Relaxed structures from a DFT study of the aqueous cleavage of the Ga-O bond of Ga(OH)2(H2O)-OZn(OH)(H2O)2 (a cluster model of an oxide of In, Ga, Zn or Sn, such as IGZO or ITO) by acid hydrolysis with H3O⁺; 3 further explicit waters, hydrolysis

They can include metastable forms and fragments. Learned potentials proposed many of the starting structures.

The reactants' complex (1 Ga, 18 H, 11 O and 1 Zn atoms, charge +1, singlet), relaxed in B3LYP-D4 in a continuum of water:
31
pbc="F F F"
O 1.709 -0.554 1.566
Zn 1.06 0.08 -0.38
O 2.987 0.667 -0.75
O 0.475 0.537 -2.363
O 0.18 -1.717 -0.602
Ga -1.695 -1.858 -0.842
O -2.243 -3.531 -1.38
O -2.399 -1.466 0.829
O -0.134 1.513 0.475
O -0.843 -0.129 2.523
O -1.969 -0.503 -2.108
O -2.317 1.924 -1.016
O 3.835 1.24 1.756
H 2.398 0.054 1.909
H 3.095 1.365 -1.415
H 3.433 0.98 0.079
H 0.443 1.486 -2.56
H -0.464 0.205 -2.448
H -1.921 -3.746 -2.268
H 0.51 -2.336 0.066
H -0.47 1.129 1.322
H -0.949 1.721 -0.064
H -1.267 0.007 3.383
H 0.921 -0.471 2.15
H -1.488 -0.649 1.96
H -3.35 -1.286 0.817
H -2.515 -0.779 -2.859
H -2.323 1.026 -1.442
H -3.121 1.961 -0.476
H 4.719 0.984 2.062
H 3.705 2.147 2.076

The products' complex (1 Ga, 18 H, 11 O and 1 Zn atoms, charge +1, singlet), relaxed in B3LYP-D4 in a continuum of water:
31
pbc="F F F"
O -1.612 2.238 1.841
Zn -0.266 1.399 0.643
O 1.265 2.567 0.162
O 0.587 -0.213 1.48
O -1.207 0.74 -0.996
Ga 2.113 -0.345 -1.952
O 0.607 0.361 -2.803
O 1.394 -1.511 -0.668
O 2.918 1.147 -1.145
O -1.578 -1.751 2.054
O -3.186 0.355 2.699
O -1.268 -1.959 -0.625
O 3.265 -1.332 -3.003
H -2.263 1.549 2.206
H 1.041 3.346 -0.371
H 1.972 2.029 -0.37
H 0.981 -0.752 0.725
H -0.119 -0.795 1.861
H 0.826 1.119 -3.365
H 1.969 -2.273 -0.5
H 3.708 0.924 -0.63
H -0.532 0.684 -1.755
H -2.69 -0.471 2.469
H -1.589 -2.001 1.096
H -1.573 -2.58 2.556
H -4.016 0.308 2.202
H -1.245 2.713 2.604
H -1.601 -2.595 -1.276
H -0.279 -1.929 -0.733
H -1.455 -0.209 -0.862
H 3.834 -0.763 -3.543
